Relaxed structures: LaGaO3/K0.5Ag0.5TaO3 on BaTiO3(001)

Each layer is strained to the substrate's lattice, and an alloy is one ordered cell. In a superlattice, the layers' middles were held while the interfaces relaxed.

A superlattice of the two layers (Ag6Ga13K5La13O72Ta11), relaxed in r2SCAN:
120
Lattice="5.649 0 0 0 5.649 0 0 0 46.5774" pbc="T T T"
Ta 5.63 0.036 0.108
Ga 2.842 2.87 0.071
O 4.391 1.549 0.155
K 2.831 0.049 1.985
Ag 0.014 2.856 2.003
O 2.637 2.875 1.983
O 0.131 5.55 2.005
O 4.246 1.41 3.887
Ta 2.801 2.894 3.911
O 4.222 4.244 3.924
Ta 0 0.063 4.014
O 1.418 1.381 4.005
O 1.385 4.223 4.069
O 2.864 2.812 5.948
K 2.825 0.017 5.952
O 5.608 0.007 5.96
Ag 5.626 2.86 5.956
Ta 0 0 7.931
O 1.414 1.411 7.93
O 4.237 1.412 7.931
Ta 2.825 2.825 7.931
O 1.412 4.237 7.931
O 4.235 4.238 7.931
O 0 0 9.913
K 2.824 0 9.913
Ag 0 2.824 9.913
O 2.824 2.824 9.913
Ta 0 0 11.896
O 1.414 1.411 11.896
O 4.237 1.412 11.896
Ta 2.825 2.825 11.896
O 1.412 4.237 11.896
O 4.235 4.238 11.895
O 0 0 13.878
K 2.825 0 13.878
Ag 0 2.825 13.878
O 2.825 2.825 13.878
O 1.397 1.422 15.793
O 1.41 4.247 15.839
O 4.221 1.41 15.89
Ta 2.868 2.807 15.859
O 4.232 4.235 15.92
Ta 0.057 5.64 15.857
O 0.11 0.073 17.847
Ag 0.058 2.818 17.808
O 2.655 2.775 17.845
K 2.846 5.64 17.812
O 4.407 4.074 19.582
Ta 0.019 0.028 19.836
O 4.129 1.232 19.787
Ta 2.893 2.871 19.829
O 1.412 1.41 20.046
O 1.61 4.355 19.975
O 3.137 2.853 21.747
O 5.367 5.497 21.743
La 2.835 0.122 21.987
Ag 5.645 2.868 22.011
O 1.335 1.501 23.407
O 1.616 4.433 23.536
Ga 2.805 2.84 23.711
Ga 0.023 5.605 23.71
O 4.082 1.249 23.919
O 4.313 4.161 24.025
La 5.616 2.673 25.54
O 0.392 0.115 25.617
O 2.413 2.85 25.621
La 2.841 5.51 25.652
O 4.111 1.276 27.237
O 4.395 4.08 27.212
Ga 5.647 0.008 27.52
Ga 2.835 2.822 27.521
O 1.285 1.553 27.829
O 1.569 4.393 27.802
La 2.793 0.156 29.433
O 3.248 2.753 29.431
La 0.032 2.978 29.405
O 5.231 5.563 29.428
O 1.273 1.558 31.038
O 1.552 4.382 31.038
Ga 0 0 31.335
Ga 2.825 2.825 31.335
O 4.097 1.267 31.633
O 4.376 4.091 31.633
O 0.421 0.079 33.241
La 5.619 2.672 33.241
O 2.403 2.903 33.241
La 2.855 5.496 33.241
O 4.097 1.267 34.849
O 4.376 4.091 34.849
Ga 0 0 35.146
Ga 2.825 2.825 35.146
O 1.273 1.558 35.443
O 1.552 4.382 35.443
La 2.794 0.153 37.051
O 3.246 2.746 37.051
La 0.03 2.977 37.051
O 5.228 5.57 37.051
O 1.273 1.559 38.675
O 1.553 4.383 38.657
Ga 2.827 2.825 38.956
Ga 5.647 5.645 38.95
O 4.098 1.267 39.26
O 4.377 4.091 39.258
O 0.412 0.06 40.854
La 5.619 2.661 40.869
O 2.419 2.929 40.867
La 2.853 5.486 40.858
O 4.069 1.237 42.479
O 4.414 4.064 42.553
Ga 0.021 5.633 42.746
Ga 2.805 2.808 42.779
O 1.237 1.594 43.014
O 1.585 4.418 43.064
La 2.834 0.082 44.669
O 5.33 0.085 44.651
O 3.174 2.711 44.682
La 5.631 2.861 44.7
O 1.474 1.361 46.336
O 1.368 4.251 46.27
O 4.18 4.366 46.565
